Relaxed point defects in K2SmP2S7 (C2)

Each is one defect in a periodic cell, named by the atoms that it adds and removes. Nearby atoms may have rearranged, and its site needn't be the most stable one. Unless it was free, the lattice is the bulk crystal's, which may come from another functional.

Sm in place of one S atom (K8P8S27Sm5, charge -1), loosely relaxed in r2SCAN+rVV10:
48
Lattice="-0.3767 6.6941 -8.4775 0.3767 6.6941 8.4775 11.1004 3.3471 1.8567" pbc="T T T"
K 0.398 6.545 -6.55
P 4.261 6.864 -5.706
S 1.86 9.024 -5.462
K 6.755 9.751 -4.38
K 4.155 6.382 -2.523
S 4.888 10.03 -1.812
S 7.588 11.945 -1.785
S 7.645 5.097 -1.741
S 7.952 8.655 -1.398
P 6.761 10.246 -1.032
P 0.669 3.379 -0.711
S 1.916 8.37 -0.673
P 0.728 9.99 -0.719
S 1.829 1.734 -0.605
S 1.847 11.636 -0.574
S 10.615 6.778 -0.487
S 1.877 4.998 -0.365
S 10.403 13.058 -0.331
K 10.56 9.931 -0.1
S 5.062 7.326 0.31
S 4.844 13.95 0.675
Sm 7.71 6.544 0.773
Sm 7.607 13.262 0.845
Sm 3.781 9.931 0.857
Sm 3.665 3.222 0.961
S 6.479 3.864 1.047
S 6.544 10.598 0.992
K 0.837 7.099 1.957
P 4.436 6.521 2.179
S 9.194 8.404 2.354
S 9.35 15.035 2.351
S 9.382 5.048 2.601
S 9.378 11.703 2.603
S 0.415 10.16 2.652
P 10.39 6.811 2.907
P 10.434 13.392 2.873
S 3.647 8.271 3.048
S 3.526 11.792 2.98
S 6.238 6.305 3.226
S 6.573 13.087 3.403
Sm 0.285 3.8 3.781
K 6.778 9.695 4.011
S 1.634 5.755 4.434
K 4.332 6.549 5.902
S 5.239 9.884 6.739
S 8.299 8.544 7.186
P 7.104 10.165 7.507
K 10.79 10.215 8.347

Sm in place of one S atom (K8P8S27Sm5, charge +2, atomic moments summing to 0.6 μB), relaxed in r2SCAN+rVV10:
48
Lattice="-0.3767 6.6941 -8.4775 0.3767 6.6941 8.4775 11.1004 3.3471 1.8567" pbc="T T T"
K 0.433 6.664 -6.605
P 4.285 6.856 -5.689
S 3.552 8.59 -4.812
K 7.192 9.453 -4.316
Sm 3.462 10.437 -2.632
K 4.4 6.441 -2.265
S 6.029 11.401 -2.211
S 4.727 3.54 -1.413
S 7.687 5.061 -1.44
P 0.579 9.929 -1.415
S 2.016 8.446 -1.169
S 7.2 8.434 -1.247
P 0.649 3.415 -0.841
P 5.822 9.89 -0.804
S 10.146 12.907 -0.835
P 6.613 3.541 -0.655
S 1.794 1.758 -0.644
S 2.446 11.829 -0.638
S 1.783 5.073 -0.524
S 10.494 6.744 -0.54
K 10.309 9.836 -0.145
Sm 7.612 13.268 0.838
S 4.832 14.098 0.834
S 4.583 7.149 0.871
Sm 7.567 6.574 0.988
Sm 3.46 3.351 1.12
Sm 3.465 9.888 1.134
S 6.22 10.677 1.077
S 6.382 3.892 1.361
K 0.64 6.657 2.106
S 0.753 9.987 2.139
S 9.528 14.999 2.107
S 9.432 11.702 2.418
P 10.627 13.324 2.416
S 0.687 3.284 2.495
S 9.363 5.014 2.578
S 9.289 8.299 2.625
P 10.491 6.676 2.823
P 4.483 6.94 2.906
S 3.392 12.045 3.18
S 3.286 5.289 3.381
S 6.537 13.167 3.472
S 6.357 6.743 3.592
S 3.552 8.569 3.652
K 6.935 9.951 4.237
K 4.696 7.328 6.303
S 7.974 8.526 7.284
K 10.866 10.17 8.148

Sm in place of one S atom (K8P8S27Sm5, charge +4, atomic moments summing to 0.6 μB), loosely relaxed in r2SCAN+rVV10:
48
Lattice="-0.3767 6.6941 -8.4775 0.3767 6.6941 8.4775 11.1004 3.3471 1.8567" pbc="T T T"
K 0.335 6.556 -6.658
P 4.264 6.788 -5.697
S 3.755 8.635 -4.832
K 6.888 9.705 -4.174
Sm 1.928 10.19 -3.691
K 4.276 6.272 -2.272
S 7.143 11.846 -1.632
S 4.751 3.304 -1.516
S 7.524 5.155 -1.507
S 1.998 8.489 -1.124
S 7.586 8.563 -1.114
P 0.675 10.035 -1.017
S 1.93 11.659 -1.019
P 0.648 3.373 -0.806
S 10.515 13.378 -0.758
S 1.797 1.717 -0.704
P 6.611 3.532 -0.712
P 6.508 10.192 -0.665
S 1.757 5.033 -0.453
S 10.421 6.748 -0.443
K 10.461 9.924 -0.266
S 4.744 7.329 0.747
S 4.726 13.945 0.795
Sm 7.529 13.285 0.854
Sm 3.524 3.264 0.982
Sm 7.636 6.53 0.99
Sm 3.467 9.914 1.129
S 6.355 3.898 1.298
S 6.227 10.635 1.31
K 0.504 6.729 2.124
S 0.711 9.946 2.285
S 9.41 11.661 2.314
S 9.393 14.965 2.331
S 0.836 3.048 2.481
P 10.498 13.32 2.632
S 9.359 4.956 2.673
P 4.544 7.003 2.758
S 9.343 8.245 2.793
P 10.48 6.607 2.866
S 3.191 5.413 2.985
S 3.286 12.059 3.189
S 6.335 6.582 3.549
S 6.486 13.14 3.509
S 3.673 8.624 3.588
K 7.025 9.849 4.332
K 4.738 6.953 6.221
S 8.11 8.59 7.329
K 10.726 10.226 8.235

P in place of one K atom (K7P9S28Sm4, charge +2), loosely relaxed in r2SCAN+rVV10:
48
Lattice="-0.3767 6.6941 -8.4775 0.3767 6.6941 8.4775 11.1004 3.3471 1.8567" pbc="T T T"
P 4.074 7 -5.834
S 3.135 8.496 -4.957
K 6.689 10.041 -4.233
K 4.28 6.455 -2.276
S 7.485 5.096 -1.628
S 4.773 9.991 -1.611
S 7.52 11.89 -1.574
S 7.795 8.613 -1.246
P 0.66 3.348 -0.974
P 6.657 10.212 -0.824
S 1.788 1.689 -0.743
S 1.81 5.01 -0.718
S 10.51 6.683 -0.675
P 0.608 10.027 -0.688
K 10.548 10.042 -0.454
S 10.7 13.476 -0.502
S 1.706 8.39 -0.375
S 1.879 11.724 -0.248
S 4.834 7.199 0.668
S 4.721 14 0.666
Sm 7.686 6.552 0.838
Sm 7.505 13.255 0.868
Sm 3.407 3.296 0.977
Sm 3.772 9.771 0.97
S 6.29 3.907 1.207
S 6.464 10.569 1.209
P 1.321 12.395 1.804
K 0.605 6.579 2.09
S 9.354 8.38 2.348
S 9.131 15.188 2.318
S 0.639 3.395 2.406
S 9.383 5.059 2.514
S 0.415 10.604 2.612
P 10.506 6.726 2.701
P 4.566 6.843 2.686
P 10.244 13.636 2.817
S 3.148 11.931 2.886
S 9.296 11.905 2.885
S 3.318 5.305 3.07
S 6.42 6.551 3.448
S 3.726 8.54 3.465
S 6.183 13.125 3.473
K 7.06 9.605 4.298
K 4.608 6.6 6.101
S 5.104 9.919 6.886
S 8.129 8.558 7.349
P 6.948 10.184 7.695
K 10.774 10.159 8.231

P in place of one K atom (K7P9S28Sm4, charge -2), loosely relaxed in r2SCAN+rVV10:
48
Lattice="-0.3767 6.6941 -8.4775 0.3767 6.6941 8.4775 11.1004 3.3471 1.8567" pbc="T T T"
P 1.525 6.741 -6.79
P 4.384 7.046 -5.673
S 2.828 5.656 -5.407
S 3.732 8.746 -4.797
K 6.805 9.79 -4.231
K 4.13 6.505 -2.253
S 7.123 11.916 -1.677
S 7.336 5.2 -1.605
S 4.589 9.818 -1.565
P 0.533 10.085 -1.277
S 7.721 8.719 -1.11
P 0.589 3.367 -0.997
S 1.694 1.695 -0.935
S 1.744 8.425 -0.843
P 6.406 10.243 -0.792
P 6.51 3.549 -0.738
S 10.377 6.714 -0.65
S 10.054 12.876 -0.655
S 1.777 4.964 -0.632
K 10.547 9.901 -0.269
S 2.355 12.245 0.019
S 4.72 7.302 0.724
S 5.085 14.143 0.834
Sm 7.555 6.578 0.87
Sm 7.704 13.129 0.88
Sm 3.326 9.927 1.023
Sm 3.265 2.933 1.109
S 6.22 4.007 1.236
S 6.208 10.633 1.223
K 0.692 6.688 1.905
S 0.706 9.944 2.285
S 0.583 3.319 2.405
S 9.331 14.966 2.401
S 9.308 4.996 2.455
S 9.286 8.297 2.478
S 9.405 11.662 2.579
P 10.558 13.352 2.559
P 10.449 6.641 2.697
P 4.471 6.877 2.716
S 3.244 5.306 3.06
S 6.335 6.578 3.483
S 3.648 8.539 3.564
S 6.475 13.074 3.634
K 6.953 9.758 4.267
K 4.613 6.57 6.231
S 5.05 9.89 6.938
S 8.158 8.687 7.395
K 10.936 9.84 8.423

P in place of one K atom (K7P9S28Sm4, charge +1, atomic moments summing to 0.6 μB), loosely relaxed in r2SCAN+rVV10:
48
Lattice="-0.3767 6.6941 -8.4775 0.3767 6.6941 8.4775 11.1004 3.3471 1.8567" pbc="T T T"
P 4.181 7.017 -5.784
S 3.249 8.543 -4.921
K 6.682 9.923 -4.234
K 4.244 6.488 -2.264
S 7.455 5.133 -1.597
S 4.688 9.892 -1.591
S 7.306 11.907 -1.623
S 7.76 8.647 -1.192
P 0.639 3.354 -0.955
P 0.523 9.969 -1.035
P 6.557 3.516 -0.755
P 6.545 10.212 -0.812
S 1.757 1.695 -0.722
S 1.803 5.005 -0.696
S 10.489 6.665 -0.661
S 1.717 8.388 -0.615
S 10.191 13.043 -0.565
K 10.58 9.907 -0.455
S 2.151 11.931 -0.121
S 4.779 7.207 0.703
S 4.826 14.078 0.726
Sm 7.645 6.578 0.869
Sm 7.592 13.21 0.873
Sm 3.403 3.276 1.008
Sm 3.609 9.786 1.001
S 6.271 3.952 1.232
S 6.356 10.588 1.217
P 1.497 12.478 1.759
K 0.674 6.62 1.976
S 9.248 15.187 2.281
S 0.636 3.411 2.42
S 9.337 8.391 2.384
S 0.657 10.532 2.409
S 9.351 5.08 2.539
P 10.49 6.735 2.725
P 4.521 6.846 2.715
P 10.402 13.617 2.66
S 9.381 11.938 2.946
S 3.293 11.984 3.001
S 3.302 5.28 3.093
S 6.379 6.581 3.48
S 3.634 8.508 3.507
S 6.313 13.19 3.521
K 7.025 9.678 4.296
K 4.616 6.591 6.18
S 5.089 9.936 6.911
S 8.134 8.606 7.377
K 10.819 10.126 8.237

P in place of one K atom (K7P9S28Sm4, charge -1, atomic moments summing to 0.5 μB), loosely relaxed in r2SCAN+rVV10:
48
Lattice="-0.3767 6.6941 -8.4775 0.3767 6.6941 8.4775 11.1004 3.3471 1.8567" pbc="T T T"
P 1.462 6.545 -6.837
P 4.327 7.044 -5.716
S 3.577 8.7 -4.85
K 6.756 9.804 -4.233
K 4.137 6.526 -2.257
S 7.179 11.907 -1.661
S 7.368 5.21 -1.604
S 4.587 9.863 -1.576
P 0.541 10.057 -1.174
S 7.696 8.703 -1.111
P 0.609 3.381 -0.99
S 1.759 1.736 -0.899
S 1.728 8.38 -0.808
P 6.414 10.247 -0.787
P 6.532 3.566 -0.748
S 1.763 5.013 -0.649
S 10.405 6.709 -0.645
S 10.103 12.978 -0.628
K 10.491 9.937 -0.282
S 2.267 12.198 -0.03
S 4.742 7.285 0.719
S 5.013 14.16 0.795
Sm 7.593 6.581 0.88
Sm 7.685 13.158 0.876
Sm 3.354 3.138 1.049
Sm 3.359 9.841 1.026
S 6.231 4.016 1.233
S 6.19 10.646 1.223
K 0.648 6.664 1.95
S 0.708 9.912 2.307
S 0.651 3.303 2.387
S 9.336 14.961 2.441
S 9.346 4.987 2.471
S 9.311 8.288 2.494
S 9.348 11.654 2.597
P 10.524 13.322 2.612
P 10.482 6.637 2.705
P 4.503 6.881 2.717
S 3.215 12.233 3.02
S 3.255 5.322 3.057
S 6.359 6.569 3.487
S 3.674 8.54 3.563
S 6.403 13.097 3.609
K 6.982 9.75 4.263
K 4.648 6.584 6.22
S 5.069 9.928 6.923
S 8.161 8.692 7.404
K 10.929 9.877 8.425

P in place of one Sm atom (K8P9S28Sm3, charge -2), relaxed in r2SCAN+rVV10:
48
Lattice="-0.3767 6.6941 -8.4775 0.3767 6.6941 8.4775 11.1004 3.3471 1.8567" pbc="T T T"
K 0.553 6.987 -6.361
P 4.171 6.854 -5.69
S 3.26 8.339 -4.724
K 6.292 9.764 -4.381
K 4.221 6.283 -2.256
S 7.507 5.097 -1.759
S 4.737 10.065 -1.597
S 7.53 11.874 -1.622
S 7.746 8.621 -1.252
P 0.682 10.045 -0.845
P 6.614 10.247 -0.839
S 1.623 1.581 -0.655
P 0.542 3.216 -0.737
S 1.799 8.374 -0.582
S 1.837 11.687 -0.58
S 10.592 13.385 -0.577
S 1.749 4.957 -0.545
S 10.434 6.701 -0.489
K 10.395 10.083 -0.171
P 3.485 4.299 0.546
S 4.935 7.473 0.598
Sm 7.63 6.441 0.763
S 4.804 13.913 0.789
Sm 7.551 13.321 0.891
S 6.499 3.844 1.04
Sm 3.547 10.003 1.017
S 6.396 10.633 1.171
K 0.603 6.739 2.053
S 9.157 8.337 2.336
S 3.284 5.132 2.496
P 4.487 6.873 2.502
S 0.549 10.109 2.51
S 9.352 11.747 2.525
S 9.295 15.058 2.483
S 9.2 5.016 2.645
P 10.456 13.43 2.78
P 10.276 6.719 2.879
S 3.407 11.865 3.121
S 6.244 6.488 3.432
S 3.445 8.36 3.413
S 6.434 13.216 3.522
K 7.024 9.816 4.115
S 11.21 6.873 4.596
K 4.648 6.674 6.241
S 5.196 9.83 6.594
S 8.177 8.527 7.188
P 6.958 10.136 7.515
K 10.67 10.061 8.39

P in place of one Sm atom (K8P9S28Sm3, charge -1, atomic moments summing to 0.5 μB), loosely relaxed in r2SCAN+rVV10:
48
Lattice="-0.3767 6.6941 -8.4775 0.3767 6.6941 8.4775 11.1004 3.3471 1.8567" pbc="T T T"
K 0.508 6.911 -6.374
P 4.176 6.834 -5.735
S 3.271 8.355 -4.814
K 6.365 9.733 -4.369
K 4.154 6.392 -2.368
S 7.541 5.112 -1.699
S 4.727 10.033 -1.611
S 7.511 11.853 -1.618
S 7.745 8.6 -1.286
P 0.646 10.052 -0.873
P 0.622 3.241 -0.758
P 6.602 10.215 -0.848
S 1.697 1.6 -0.639
S 1.751 8.369 -0.619
S 1.829 11.677 -0.617
S 10.532 13.406 -0.591
S 10.584 6.802 -0.531
S 1.85 4.939 -0.4
K 10.365 10.123 -0.212
S 4.831 7.357 0.56
P 3.491 3.993 0.728
Sm 7.617 6.526 0.755
S 4.849 13.894 0.755
Sm 7.567 13.268 0.901
Sm 3.512 9.984 0.988
S 6.312 3.984 1.103
S 6.374 10.548 1.168
K 0.574 6.756 2.113
S 9.2 8.36 2.333
S 9.241 5.042 2.529
P 4.48 6.826 2.497
S 0.573 10.123 2.503
S 9.362 11.749 2.546
S 9.296 15.058 2.472
S 3.285 5.107 2.617
S 0.143 3.478 2.711
P 10.319 6.733 2.842
P 10.463 13.437 2.783
S 3.41 11.846 3.064
S 6.266 6.537 3.388
S 3.424 8.301 3.383
S 6.427 13.196 3.512
K 7.017 9.881 4.169
K 4.709 6.692 6.234
S 5.126 9.956 6.711
S 8.104 8.58 7.294
P 6.922 10.211 7.597
K 10.732 10.073 8.341

P in place of one S atom (K8P9S27Sm4, charge +1), loosely relaxed in r2SCAN+rVV10:
48
Lattice="-0.3767 6.6941 -8.4775 0.3767 6.6941 8.4775 11.1004 3.3471 1.8567" pbc="T T T"
K 0.309 6.804 -6.367
P 4.113 6.927 -5.699
S 6.004 6.73 -4.93
S 3.18 8.543 -4.924
K 6.465 9.93 -4.201
S 0.072 10.095 -2.836
K 4.17 6.464 -2.281
S 4.671 3.332 -1.552
S 7.473 5.14 -1.605
P 4.346 9.889 -1.481
S 7.34 11.936 -1.464
S 7.187 8.647 -1.204
P 1.029 9.887 -1.153
P 0.558 3.295 -0.941
S 2.725 11.327 -0.936
P 6.543 3.532 -0.79
S 1.674 1.612 -0.67
S 1.728 4.922 -0.667
S 10.424 6.685 -0.659
P 6.295 10.395 -0.65
S 1.846 8.147 -0.632
K 10.303 10.003 -0.315
S 4.741 7.234 0.833
S 4.702 14.005 0.77
Sm 7.53 6.548 0.876
Sm 3.398 3.234 1.036
Sm 7.497 13.433 0.971
S 6.291 3.885 1.214
Sm 3.495 9.738 1.329
S 6.225 10.752 1.359
K 0.576 6.672 1.99
S 9.577 15.128 2.123
S 9.498 11.867 2.211
S 0.71 10.12 2.254
S 0.502 3.387 2.422
S 9.215 8.35 2.395
P 10.701 13.487 2.443
S 9.259 5.028 2.524
P 10.374 6.701 2.71
P 4.483 6.761 2.821
S 3.228 5.214 3.122
S 3.352 11.992 3.178
S 6.366 6.449 3.521
S 3.648 8.389 3.736
K 6.943 9.778 4.264
K 4.874 6.882 6.232
S 8.053 8.584 7.277
K 10.808 10.123 8.005

P in place of one S atom (K8P9S27Sm4, charge +3), loosely relaxed in r2SCAN+rVV10:
48
Lattice="-0.3767 6.6941 -8.4775 0.3767 6.6941 8.4775 11.1004 3.3471 1.8567" pbc="T T T"
K 0.37 6.694 -6.371
P 4.196 6.704 -5.78
S 3.295 8.369 -5.017
K 6.602 9.577 -4.189
K 4.263 6.534 -2.389
S 4.696 9.847 -1.602
S 7.477 11.703 -1.641
S 7.588 5.167 -1.549
S 7.696 8.463 -1.124
P 0.635 10.053 -0.967
P 0.734 3.334 -0.834
P 6.54 10.112 -0.791
S 10.939 6.939 -0.678
S 1.827 11.68 -0.695
S 10.542 13.415 -0.712
S 1.681 8.346 -0.638
S 1.728 1.633 -0.53
K 10.346 10.224 -0.386
S 1.915 4.965 -0.074
S 4.61 7.195 0.637
S 4.777 13.689 0.651
Sm 7.637 13.23 0.771
Sm 7.387 6.538 0.933
Sm 3.854 2.915 0.963
Sm 3.415 9.97 0.952
S 6.533 3.769 1.189
S 6.28 10.533 1.196
P 1.438 4.184 1.861
S 9.137 8.554 2.158
S 9.248 15.142 2.307
S 0.525 10.274 2.394
S 9.319 11.823 2.505
P 4.266 6.864 2.601
K 0.249 7.218 2.562
P 10.291 7.038 2.692
P 10.419 13.526 2.661
S 3.165 4.993 2.973
S 9.366 5.326 3.014
S 3.388 11.83 3.144
S 3.261 8.358 3.438
S 6.447 13.185 3.414
S 6.017 6.347 3.466
K 6.864 9.907 4.179
K 4.549 6.4 6.181
S 5.194 9.974 6.849
S 8.191 8.553 7.139
P 7.086 10.163 7.616
K 10.798 10.043 8.314

P in place of one S atom (K8P9S27Sm4, charge -1), loosely relaxed in r2SCAN+rVV10:
48
Lattice="-0.3767 6.6941 -8.4775 0.3767 6.6941 8.4775 11.1004 3.3471 1.8567" pbc="T T T"
K 0.287 6.715 -6.484
P 4.152 6.9 -5.827
S 3.309 8.549 -4.997
K 6.535 9.864 -4.265
K 4.168 6.436 -2.393
S 7.469 5.169 -1.639
S 4.725 9.972 -1.611
S 7.446 11.892 -1.636
S 7.795 8.672 -1.16
P 0.636 3.345 -0.91
P 0.626 10.042 -0.924
P 6.568 10.252 -0.815
S 1.768 8.388 -0.723
S 1.799 1.709 -0.645
S 1.789 4.993 -0.627
S 10.528 6.675 -0.633
S 1.783 11.674 -0.634
S 10.46 13.379 -0.613
K 10.445 10.05 -0.15
P 4.736 7.24 0.612
S 4.798 14.031 0.658
Sm 7.618 13.296 0.843
Sm 7.516 6.607 0.868
Sm 3.515 3.35 1.021
Sm 3.502 9.823 1.013
S 6.368 3.89 1.191
S 6.309 10.69 1.18
K 0.731 6.7 1.998
S 0.59 3.331 2.462
S 9.322 5.031 2.517
S 9.308 8.333 2.475
S 0.613 10.001 2.457
S 9.324 11.723 2.525
S 9.319 15.022 2.493
P 4.522 6.866 2.641
P 10.457 6.686 2.752
P 10.474 13.374 2.753
S 3.318 12.006 2.995
S 3.314 5.262 3.142
S 6.382 13.29 3.436
S 6.378 6.547 3.489
S 3.676 8.517 3.543
K 6.877 9.744 4.186
K 4.52 6.479 6.097
S 5.116 9.938 6.887
S 8.183 8.64 7.284
P 6.975 10.229 7.657
K 10.826 10.077 8.316

P in place of one S atom (K8P9S27Sm4, charge +2, atomic moments summing to 0.6 μB), loosely relaxed in r2SCAN+rVV10:
48
Lattice="-0.3767 6.6941 -8.4775 0.3767 6.6941 8.4775 11.1004 3.3471 1.8567" pbc="T T T"
K 0.325 6.699 -6.504
P 4.153 6.762 -5.794
S 3.263 8.414 -4.981
K 6.582 9.694 -4.201
S 0.297 3.76 -2.825
K 4.236 6.596 -2.346
S 4.659 9.907 -1.579
S 7.471 11.716 -1.624
S 4.748 3.374 -1.532
S 7.632 5.112 -1.542
S 7.627 8.449 -1.227
P 0.778 3.36 -1.007
P 0.6 10.01 -0.964
P 6.529 10.108 -0.813
S 1.787 11.637 -0.696
S 10.485 13.368 -0.692
S 1.865 1.719 -0.609
S 1.679 8.314 -0.644
K 10.299 10.166 -0.387
S 1.686 4.923 0.296
S 4.602 7.167 0.719
S 4.78 13.847 0.673
Sm 7.602 13.189 0.821
Sm 7.328 6.57 0.872
Sm 3.427 9.906 0.995
Sm 3.782 3.114 1.109
S 6.467 3.82 1.24
S 6.303 10.498 1.192
P 0.835 3.95 1.996
S 9.169 8.404 2.066
S 9.229 15.054 2.34
P 10.323 6.802 2.398
S 0.548 10.247 2.396
S 9.327 5.089 2.495
K 0.55 7.196 2.543
S 9.33 11.744 2.56
P 4.421 6.828 2.74
P 10.413 13.45 2.687
S 3.329 11.886 3.076
S 3.325 5.163 3.179
S 6.387 13.201 3.444
S 6.298 6.625 3.497
S 3.483 8.44 3.518
K 6.888 9.846 4.224
K 4.567 6.402 6.155
S 8.081 8.536 7.225
P 7.028 10.192 7.682
K 10.781 10.002 8.293

S in place of one K atom (K7P8S29Sm4, charge +1), loosely relaxed in r2SCAN+rVV10:
48
Lattice="-0.3767 6.6941 -8.4775 0.3767 6.6941 8.4775 11.1004 3.3471 1.8567" pbc="T T T"
K 0.184 6.756 -6.496
P 4.105 6.822 -5.717
S 3.297 8.484 -4.85
K 6.463 9.526 -4.169
S 3.566 4.799 -2.093
S 7.548 5.247 -1.57
S 4.699 9.959 -1.574
S 7.403 11.919 -1.613
S 7.805 8.7 -1.2
P 0.797 3.303 -1.056
S 10.908 6.786 -0.869
P 0.569 10.08 -0.902
P 6.548 10.26 -0.814
S 1.932 1.689 -0.713
P 6.683 3.683 -0.707
S 1.699 8.419 -0.676
S 2.146 4.994 -0.615
S 1.731 11.718 -0.63
S 10.412 13.442 -0.603
K 10.487 10.203 -0.388
S 4.71 7.291 0.642
S 4.788 13.995 0.752
Sm 7.517 6.811 0.875
Sm 7.564 13.227 0.92
Sm 3.444 9.965 0.973
S 6.303 4.067 1.247
S 6.307 10.589 1.201
Sm 3.531 3.122 1.255
K 0.735 6.893 2.154
S 0.687 3.451 2.309
S 9.395 5.188 2.332
S 9.498 8.474 2.251
S 9.211 15.081 2.448
S 0.526 10.143 2.465
P 10.576 6.804 2.576
S 9.31 11.76 2.571
P 4.53 6.964 2.657
P 10.399 13.458 2.759
S 3.168 12.009 2.964
S 3.399 5.318 3.089
S 6.405 6.756 3.445
S 3.609 8.57 3.483
S 6.312 13.123 3.525
K 7.062 9.899 4.183
K 4.555 6.342 6.097
S 5.144 9.867 6.855
S 7.943 8.641 7.308
K 10.802 10.05 8.258

S in place of one K atom (K7P8S29Sm4, charge -1), loosely relaxed in r2SCAN+rVV10:
48
Lattice="-0.3767 6.6941 -8.4775 0.3767 6.6941 8.4775 11.1004 3.3471 1.8567" pbc="T T T"
K 0.214 6.872 -6.451
P 4.079 7.009 -5.799
S 3.301 8.767 -5.154
K 6.436 9.692 -4.176
S 7.935 4.821 -1.668
S 7.514 11.811 -1.582
S 4.667 10.06 -1.506
S 7.676 8.604 -1.131
P 0.599 3.363 -0.894
P 0.647 10.027 -0.882
P 6.542 10.245 -0.756
S 1.756 4.996 -0.724
S 1.795 1.75 -0.563
S 10.516 6.61 -0.637
S 1.828 8.423 -0.593
S 1.711 11.75 -0.65
S 10.545 13.332 -0.602
S 4.86 6.029 -0.403
K 10.446 10.042 -0.249
S 4.705 13.938 0.638
Sm 7.509 6.367 0.69
Sm 3.667 3.471 0.8
S 4.866 7.664 0.842
Sm 7.535 13.371 0.871
S 6.615 3.479 1.091
Sm 3.387 10.194 1.054
S 6.276 10.723 1.231
K 0.477 6.715 1.905
S 9.124 8.317 2.257
S 0.336 3.497 2.488
S 9.26 5.028 2.492
S 0.57 10.059 2.472
S 9.278 11.77 2.511
S 9.292 15.056 2.486
P 10.327 6.742 2.707
P 4.517 6.982 2.814
P 10.441 13.412 2.752
S 3.158 5.502 2.886
S 3.174 12.178 3.086
S 6.323 6.351 3.45
S 6.289 13.324 3.453
S 3.848 8.708 3.628
K 6.999 9.86 4.126
K 4.606 6.557 6.167
S 5.277 10.016 6.741
S 8.095 8.308 6.998
P 7.157 10.007 7.523
K 10.785 9.994 8.287

S in place of one K atom (K7P8S29Sm4, charge -3), loosely relaxed in r2SCAN+rVV10:
48
Lattice="-0.3767 6.6941 -8.4775 0.3767 6.6941 8.4775 11.1004 3.3471 1.8567" pbc="T T T"
K 0.287 6.807 -6.386
P 4.115 6.938 -5.897
S 3.198 8.606 -5.226
K 6.317 9.747 -4.283
S 4.054 6.35 -2.05
S 7.515 5.093 -1.659
S 4.745 10.052 -1.574
S 7.505 11.906 -1.608
S 2.516 5.327 -1.154
S 7.8 8.679 -1.123
S 1.891 8.491 -0.952
P 0.663 10.07 -0.901
P 6.599 10.283 -0.803
P 0.537 3.437 -0.688
S 1.671 1.692 -0.51
S 1.736 11.747 -0.52
S 10.444 13.45 -0.54
S 10.319 6.539 -0.406
K 10.704 9.857 -0.222
S 4.879 14.006 0.583
Sm 3.461 3.484 0.657
S 4.702 7.239 0.714
Sm 7.537 6.524 0.833
Sm 7.625 13.295 0.895
Sm 3.503 9.904 0.985
S 6.27 3.919 1.122
S 6.315 10.664 1.198
K 0.838 6.529 1.505
S 0.72 9.758 2.428
S 9.147 8.275 2.511
S 9.383 11.626 2.455
S 0.357 3.364 2.597
S 9.11 4.937 2.687
P 4.511 6.946 2.75
S 9.362 14.934 2.71
P 10.52 13.275 2.773
P 10.277 6.599 2.856
S 3.288 12.02 2.87
S 3.266 5.359 3.085
S 6.333 13.346 3.419
S 6.341 6.548 3.535
S 3.739 8.641 3.581
K 6.855 10.028 4.174
K 4.432 6.493 6.157
S 5.246 9.667 6.755
S 8.331 8.63 7.415
P 7.004 10.154 7.613
K 10.826 10.105 8.454

S in place of one K atom (K7P8S29Sm4, charge -2, atomic moments summing to 0.6 μB), loosely relaxed in r2SCAN+rVV10:
48
Lattice="-0.3767 6.6941 -8.4775 0.3767 6.6941 8.4775 11.1004 3.3471 1.8567" pbc="T T T"
K 0.346 6.837 -6.439
P 4.166 6.866 -5.813
S 3.26 8.505 -5.034
K 6.388 9.733 -4.266
S 2.84 5.794 -2.245
S 7.235 5.177 -1.725
S 4.773 10.004 -1.579
S 7.452 11.964 -1.632
P 0.568 3.323 -1.169
S 7.873 8.727 -1.185
S 1.768 1.684 -0.779
P 0.648 10.085 -0.794
P 6.636 10.291 -0.824
S 10.135 6.245 -0.639
S 1.798 8.462 -0.645
S 1.793 11.741 -0.544
S 10.478 13.387 -0.491
S 2.223 5.297 -0.424
K 10.795 9.92 -0.249
S 4.835 7.33 0.649
S 4.848 13.984 0.661
Sm 7.625 6.534 0.777
Sm 3.511 3.197 0.933
Sm 7.648 13.309 0.892
Sm 3.553 9.952 0.981
S 6.329 3.932 1.157
S 6.39 10.676 1.182
K 0.751 6.788 2.048
S 0.728 3.484 2.232
S 9.361 8.384 2.295
S 0.625 10.086 2.539
P 10.51 6.729 2.569
P 4.606 6.927 2.64
S 9.358 11.76 2.618
S 9.294 15.074 2.61
S 9.316 5.091 2.654
S 3.305 11.989 2.903
P 10.466 13.436 2.86
S 3.435 5.312 3.037
S 6.452 6.632 3.439
S 3.706 8.553 3.478
S 6.378 13.269 3.468
K 6.846 9.913 4.194
K 4.549 6.473 6.113
S 5.133 9.665 6.875
S 8.285 8.686 7.344
P 6.931 10.186 7.627
K 10.843 9.952 8.515

S in place of one Sm atom (K8P8S29Sm3, charge +1), loosely relaxed in r2SCAN+rVV10:
48
Lattice="-0.3767 6.6941 -8.4775 0.3767 6.6941 8.4775 11.1004 3.3471 1.8567" pbc="T T T"
K 0.175 6.866 -6.238
P 4.212 6.934 -5.898
S 3.378 8.83 -5.463
S 6.003 6.747 -5.039
K 6.717 9.891 -4.185
K 4.216 6.258 -2.302
S 7.423 5.141 -1.73
S 4.736 9.946 -1.558
S 7.467 11.914 -1.602
S 7.793 8.688 -1.095
P 0.688 10.12 -0.799
P 6.578 10.286 -0.767
S 1.639 5.254 -0.695
P 0.699 3.535 -0.645
S 1.817 8.452 -0.631
S 1.834 11.772 -0.492
S 10.55 13.451 -0.509
S 10.743 6.411 -0.427
K 10.379 10.18 -0.16
S 2.002 1.964 -0.09
S 4.826 14.022 0.537
S 4.937 7.37 0.562
Sm 7.669 6.469 0.796
Sm 7.763 13.423 0.827
S 3.989 2.824 0.951
S 6.55 3.678 1.127
Sm 3.487 9.91 1.067
S 6.251 10.837 1.213
K 0.536 6.729 2.042
S 9.129 8.366 2.306
S 3.209 5.008 2.386
P 4.492 6.612 2.414
S 9.358 5.054 2.548
S 0.633 10.08 2.554
S 9.33 11.813 2.586
S 9.371 15.108 2.558
P 10.5 13.448 2.844
P 10.32 6.817 2.897
S 3.304 12.165 3.049
S 3.391 8.069 3.339
S 6.26 6.305 3.354
K 6.915 9.594 4.15
S 11.154 6.924 4.664
K 4.479 6.368 6.02
S 5.13 9.823 6.918
S 8.28 8.607 7.093
P 7.048 10.138 7.564
K 10.87 10 8.371
